Relaxed structures: Pmc21 AlInN2(100) [wurtzite (11-20)] on P63mc GaN(11-20)

1 cell of AlInN2(100) on 1 of GaN(11-20), with [001] along [0001]; the film is strained by −3.5% and −4.3% in the plane and +3.4% along its normal. The learned potential PET-MAD placed the film on the substrate, for up to three pairs of terminations. DFT then relaxed up to 6 Å on each side of the interface, with the rest of the substrate held and the rest of the film rigid, and the same atoms of each slab alone.

The interface (12 Al, 24 Ga, 12 In and 48 N atoms), relaxed in r2SCAN+rVV10:
96
Lattice="5.1828 0 0 0 5.512 0 0 0 51.2" pbc="T T F"
N 3.25 0.934 6.773
N 0.658 4.575 6.774
Ga 5.057 0.725 7.001
Ga 2.465 4.783 6.999
Ga 2.592 1.857 8.322
Ga 5.181 3.653 8.321
N 0.642 1.835 8.36
N 3.233 3.675 8.36
N 3.223 0.927 9.95
N 0.632 4.583 9.949
Ga 5.177 0.911 9.977
Ga 2.586 4.6 9.977
N 0.639 1.837 11.544
Ga 2.591 1.837 11.544
Ga 0 3.675 11.544
N 3.23 3.675 11.544
Ga 0 0.919 13.135
N 3.23 0.919 13.135
N 0.639 4.593 13.135
Ga 2.591 4.593 13.135
N 0.639 1.837 14.726
Ga 2.591 1.837 14.726
Ga 0 3.675 14.726
N 3.23 3.675 14.726
Ga 0 0.919 16.318
N 3.23 0.919 16.318
N 0.639 4.593 16.318
Ga 2.591 4.593 16.318
N 0.639 1.837 17.909
Ga 2.591 1.837 17.909
Ga 0 3.675 17.909
N 3.23 3.675 17.909
Ga 0 0.919 19.496
N 3.233 0.916 19.491
N 0.641 4.597 19.49
Ga 2.592 4.594 19.495
N 0.64 1.841 21.088
Ga 2.592 1.837 21.07
Ga 0 3.676 21.071
N 3.232 3.672 21.087
N 3.233 0.914 22.647
N 0.642 4.6 22.647
Ga 0.004 0.925 22.679
Ga 2.595 4.589 22.679
Ga 2.594 1.83 24.228
Ga 0.002 3.685 24.228
N 0.635 1.846 24.3
N 3.226 3.669 24.3
N 3.305 0.821 25.713
N 0.714 4.694 25.712
Al 5.177 0.905 25.815
Al 2.585 4.609 25.815
N 0.437 1.655 27.513
In 2.589 1.768 27.467
In 5.181 3.748 27.467
N 3.028 3.86 27.514
N 3.305 0.794 29.186
Al 5.152 0.9 29.199
Al 2.561 4.616 29.199
N 0.715 4.722 29.186
N 0.426 1.679 30.89
In 2.568 1.77 30.891
In 5.161 3.748 30.891
N 3.02 3.838 30.891
N 3.31 0.792 32.591
Al 5.153 0.908 32.59
Al 2.564 4.609 32.59
N 0.72 4.725 32.591
N 0.426 1.679 34.29
In 2.568 1.77 34.291
In 5.161 3.748 34.291
N 3.02 3.838 34.291
N 3.31 0.792 35.992
Al 5.153 0.908 35.991
Al 2.564 4.609 35.991
N 0.72 4.725 35.991
N 0.426 1.679 37.691
In 2.568 1.77 37.692
In 5.161 3.748 37.692
N 3.02 3.838 37.692
N 3.31 0.792 39.392
Al 5.153 0.908 39.391
Al 2.564 4.609 39.391
N 0.72 4.725 39.392
N 0.438 1.673 41.08
In 2.584 1.768 41.094
In 5.176 3.75 41.094
N 3.031 3.845 41.081
N 3.33 0.778 42.807
Al 5.176 0.92 42.789
Al 2.585 4.599 42.789
N 0.74 4.741 42.807
N 0.46 1.682 44.448
In 2.533 1.81 44.447
In 5.124 3.708 44.446
N 3.052 3.837 44.449

The strained slab of Pmc21 AlInN2(100) [wurtzite (11-20)] alone (12 Al, 12 In and 24 N atoms), relaxed in r2SCAN+rVV10:
48
Lattice="5.1828 0 0 0 5.512 0 0 0 32" pbc="T T F"
N 3.348 0.838 6.611
N 0.757 4.68 6.611
Al 5.088 0.705 6.944
Al 2.496 4.813 6.944
In 2.61 1.802 8.338
In 0.018 3.716 8.338
N 0.465 1.653 8.454
N 3.056 3.866 8.454
N 3.304 0.811 10.094
Al 5.154 0.889 10.136
Al 2.563 4.63 10.136
N 0.713 4.708 10.094
N 0.43 1.681 11.81
In 2.573 1.771 11.811
In 5.165 3.749 11.812
N 3.025 3.839 11.812
N 3.314 0.793 13.512
Al 5.158 0.909 13.511
Al 2.568 4.61 13.511
N 0.725 4.726 13.511
N 0.43 1.681 15.211
In 2.573 1.771 15.212
In 5.165 3.749 15.212
N 3.025 3.839 15.212
N 3.314 0.793 16.912
Al 5.158 0.909 16.911
Al 2.568 4.61 16.911
N 0.725 4.726 16.912
N 0.43 1.681 18.611
In 2.573 1.771 18.612
In 5.165 3.749 18.612
N 3.025 3.839 18.613
N 3.314 0.793 20.313
Al 5.158 0.909 20.312
Al 2.568 4.61 20.312
N 0.725 4.726 20.312
N 0.442 1.675 22
In 2.588 1.769 22.014
N 3.036 3.846 22.001
In 5.181 3.751 22.014
N 3.335 0.779 23.727
Al 5.181 0.921 23.71
Al 2.59 4.6 23.709
N 0.744 4.742 23.727
N 0.465 1.683 25.369
In 2.537 1.811 25.367
In 5.128 3.71 25.367
N 3.057 3.839 25.369

The interface (12 Al, 24 Ga, 12 In and 48 N atoms), relaxed in r2SCAN+rVV10:
96
Lattice="5.1828 0 0 0 5.512 0 0 0 51.2" pbc="T T F"
N 3.25 0.934 6.61
N 0.658 4.575 6.611
Ga 5.057 0.725 6.839
Ga 2.465 4.783 6.837
N 0.642 1.835 8.197
Ga 2.592 1.857 8.159
N 3.233 3.675 8.197
Ga 5.181 3.653 8.159
N 3.223 0.927 9.787
Ga 5.177 0.911 9.815
N 0.632 4.583 9.787
Ga 2.586 4.6 9.815
N 0.639 1.837 11.382
Ga 2.591 1.837 11.382
Ga 0 3.675 11.382
N 3.23 3.675 11.382
Ga 0 0.919 12.973
N 3.23 0.919 12.973
N 0.639 4.593 12.973
Ga 2.591 4.593 12.973
N 0.639 1.837 14.564
Ga 2.591 1.837 14.564
Ga 0 3.675 14.564
N 3.23 3.675 14.564
Ga 0 0.919 16.155
N 3.23 0.919 16.155
N 0.639 4.593 16.155
Ga 2.591 4.593 16.155
N 0.639 1.837 17.746
Ga 2.591 1.837 17.746
Ga 0 3.675 17.746
N 3.23 3.675 17.746
N 3.229 0.916 19.337
Ga 5.18 0.919 19.326
N 0.638 4.596 19.337
Ga 2.588 4.594 19.326
N 0.641 1.844 20.903
Ga 2.59 1.836 20.926
N 3.232 3.669 20.903
Ga 5.181 3.677 20.926
N 3.232 0.904 22.524
Ga 5.178 0.925 22.48
N 0.641 4.61 22.524
Ga 2.587 4.589 22.48
N 0.659 1.879 24.005
N 3.251 3.635 24.005
Ga 2.581 1.836 24.105
Ga 5.173 3.678 24.105
In 5.175 0.993 25.801
In 2.584 4.522 25.801
N 3.033 1.093 25.871
N 0.442 4.423 25.871
Al 2.552 1.863 27.541
N 0.708 1.966 27.52
N 3.3 3.55 27.52
Al 5.144 3.653 27.541
In 5.153 0.995 29.225
N 3.009 1.093 29.236
N 0.417 4.423 29.236
In 2.561 4.521 29.225
Al 2.548 1.853 30.932
N 0.705 1.969 30.932
N 3.294 3.548 30.933
Al 5.138 3.664 30.932
In 5.145 0.992 32.633
N 3.005 1.082 32.633
N 0.41 4.435 32.632
In 2.553 4.526 32.633
Al 2.548 1.853 34.332
N 0.705 1.969 34.333
N 3.294 3.548 34.333
Al 5.138 3.664 34.333
In 5.145 0.992 36.033
N 3.005 1.082 36.034
N 0.41 4.435 36.032
In 2.553 4.526 36.033
Al 2.548 1.853 37.733
N 0.705 1.969 37.733
N 3.294 3.548 37.734
Al 5.138 3.664 37.733
In 5.145 0.992 39.434
N 3.005 1.082 39.434
N 0.41 4.435 39.433
In 2.553 4.526 39.434
Al 2.54 1.871 41.103
N 0.691 1.952 41.149
N 3.28 3.566 41.15
Al 5.13 3.647 41.102
N 3.039 1.1 42.784
N 0.447 4.419 42.782
In 5.18 0.959 42.901
In 2.589 4.561 42.9
Al 2.483 2.06 44.279
Al 5.074 3.462 44.278
N 0.747 1.929 44.614
N 3.338 3.593 44.614

The strained slab of Pmc21 AlInN2(100) [wurtzite (11-20)] alone (12 Al, 12 In and 24 N atoms), relaxed in r2SCAN+rVV10:
48
Lattice="5.1828 0 0 0 5.512 0 0 0 32" pbc="T T F"
In 5.12 0.964 6.612
N 3.04 1.071 6.628
N 0.449 4.445 6.628
In 2.528 4.552 6.612
Al 2.574 1.84 8.283
N 0.73 1.988 8.263
N 3.321 3.529 8.263
Al 5.165 3.677 8.283
In 5.162 1.002 9.976
N 3.015 1.09 10.001
N 0.423 4.428 10.001
In 2.57 4.516 9.975
Al 2.552 1.854 11.687
N 0.708 1.97 11.688
N 3.298 3.55 11.688
Al 5.142 3.665 11.687
In 5.149 0.993 13.388
N 3.009 1.083 13.388
N 0.414 4.437 13.387
In 2.557 4.527 13.388
Al 2.552 1.854 15.088
N 0.708 1.97 15.088
N 3.298 3.55 15.088
Al 5.142 3.665 15.088
In 5.149 0.993 16.789
N 3.009 1.083 16.789
N 0.414 4.437 16.787
In 2.557 4.527 16.788
Al 2.552 1.854 18.488
N 0.708 1.97 18.488
N 3.298 3.55 18.489
Al 5.142 3.665 18.488
In 5.149 0.993 20.189
N 3.009 1.083 20.189
N 0.414 4.437 20.188
In 2.557 4.527 20.189
Al 2.544 1.872 21.858
N 0.695 1.953 21.904
N 3.284 3.567 21.905
Al 5.134 3.648 21.857
N 3.043 1.101 23.539
N 0.45 4.421 23.537
In 0.001 0.96 23.657
In 2.593 4.562 23.655
Al 2.487 2.061 25.034
Al 5.077 3.463 25.033
N 0.75 1.931 25.369
N 3.342 3.594 25.369
